Relaxed structures: AgGa3As2Se2

In AgGa3As2Se2, one Ag atom in 4 was replaced by Ca or Hg. All runs used one cell of 32 atoms, in which the atoms and the lattice relaxed.

AgGa3As2Se2 (P-4m2), relaxed in PBEsol (GPAW):
{"group": "P-4m2", "cell": {"a": 4.015, "c": 11.824}, "sites": [["Ag", "1a", 0, 0, 0], ["As", "2g", 0, 0.5, 0.3795], ["Ga", "1d", 0, 0, 0.5], ["Ga", "2f", 0.5, 0.5, 0.2601], ["Se", "2g", 0, 0.5, 0.8609]]}

AgGa3As2Se2 (P-4m2), relaxed in BEEF-vdW (VASP):
{"group": "P-4m2", "cell": {"a": 4.077, "c": 12.201}, "sites": [["Ag", "1a", 0, 0, 0], ["As", "2g", 0, 0.5, 0.3814], ["Ga", "1d", 0, 0, 0.5], ["Ga", "2f", 0.5, 0.5, 0.2636], ["Se", "2g", 0, 0.5, 0.855]]}

Ca substituting for Ag in AgGa3As2Se2 (P-4m2), 1 in 4, relaxed in r2SCAN (VASP):
{"group": "I-4m2", "cell": {"a": 8.063, "c": 24.135}, "sites": [["Ag", "2b", 0, 0, 0.5], ["Ag", "4f", 0, 0.5, 0.0006], ["As", "8i", 0, 0.2477, 0.6922], ["As", "8i", 0, 0.2513, 0.1906], ["Ca", "2a", 0, 0, 0], ["Ga", "2c", 0, 0.5, 0.25], ["Ga", "2d", 0, 0.5, 0.75], ["Ga", "4e", 0, 0, 0.2485], ["Ga", "16j", 0.2438, 0.2484, 0.3667], ["Se", "8i", 0, 0.2491, 0.4278], ["Se", "8i", 0, 0.2619, 0.9235]]}

Ca substituting for Ag in AgGa3As2Se2 (P-4m2), 1 in 4, relaxed in PBEsol (GPAW):
{"group": "I-4m2", "cell": {"a": 8.086, "c": 23.937}, "sites": [["Ag", "2b", 0, 0, 0.5], ["Ag", "4f", 0, 0.5, 0.0009], ["As", "8i", 0, 0.2472, 0.6917], ["As", "8i", 0, 0.2517, 0.1897], ["Ca", "2a", 0, 0, 0], ["Ga", "2c", 0, 0.5, 0.25], ["Ga", "2d", 0, 0.5, 0.75], ["Ga", "4e", 0, 0, 0.248], ["Ga", "16j", 0.243, 0.2479, 0.3681], ["Se", "8i", 0, 0.2487, 0.4305], ["Se", "8i", 0, 0.2644, 0.9252]]}

Ca substituting for Ag in AgGa3As2Se2 (P-4m2), 1 in 4, relaxed in BEEF-vdW (VASP):
{"group": "I-4m2", "cell": {"a": 8.227, "c": 24.573}, "sites": [["Ag", "2b", 0, 0, 0.5], ["Ag", "4f", 0, 0.5, 0.0011], ["As", "8i", 0, 0.2484, 0.6919], ["As", "8i", 0, 0.2508, 0.1909], ["Ca", "2a", 0, 0, 0], ["Ga", "2c", 0, 0.5, 0.25], ["Ga", "2d", 0, 0.5, 0.75], ["Ga", "4e", 0, 0, 0.249], ["Ga", "16j", 0.2443, 0.2488, 0.3667], ["Se", "8i", 0, 0.2487, 0.4276], ["Se", "8i", 0, 0.2601, 0.9242]]}

Hg substituting for Ag in AgGa3As2Se2 (P-4m2), 1 in 4, relaxed in r2SCAN (VASP):
{"group": "I-4m2", "cell": {"a": 8.064, "c": 23.888}, "sites": [["Ag", "2b", 0, 0, 0.5], ["Ag", "4f", 0, 0.5, 0.0015], ["As", "8i", 0, 0.2497, 0.691], ["As", "8i", 0, 0.2503, 0.1906], ["Ga", "2c", 0, 0.5, 0.25], ["Ga", "2d", 0, 0.5, 0.75], ["Ga", "4e", 0, 0, 0.2496], ["Ga", "16j", 0.2458, 0.2498, 0.3678], ["Hg", "2a", 0, 0, 0], ["Se", "8i", 0, 0.2488, 0.428], ["Se", "8i", 0, 0.2562, 0.9268]]}

Hg substituting for Ag in AgGa3As2Se2 (P-4m2), 1 in 4, relaxed in PBEsol (GPAW):
{"group": "I-4m2", "cell": {"a": 8.103, "c": 23.601}, "sites": [["Ag", "2b", 0, 0, 0.5], ["Ag", "4f", 0, 0.5, 0.0021], ["As", "8i", 0, 0.2499, 0.19], ["As", "8i", 0, 0.2502, 0.6899], ["Ga", "2c", 0, 0.5, 0.25], ["Ga", "2d", 0, 0.5, 0.75], ["Ga", "4e", 0, 0, 0.2501], ["Ga", "16j", 0.2458, 0.2503, 0.3695], ["Hg", "2a", 0, 0, 0], ["Se", "8i", 0, 0.2484, 0.4307], ["Se", "8i", 0, 0.2574, 0.9295]]}

Hg substituting for Ag in AgGa3As2Se2 (P-4m2), 1 in 4, relaxed in BEEF-vdW (VASP):
{"group": "I-4m2", "cell": {"a": 8.23, "c": 24.371}, "sites": [["Ag", "2b", 0, 0, 0.5], ["Ag", "4f", 0, 0.5, 0.0016], ["As", "8i", 0, 0.2498, 0.6911], ["As", "8i", 0, 0.2503, 0.1908], ["Ga", "2c", 0, 0.5, 0.25], ["Ga", "2d", 0, 0.5, 0.75], ["Ga", "4e", 0, 0, 0.2497], ["Ga", "16j", 0.2454, 0.25, 0.3676], ["Hg", "2a", 0, 0, 0], ["Se", "8i", 0, 0.2489, 0.4278], ["Se", "8i", 0, 0.2563, 0.9266]]}
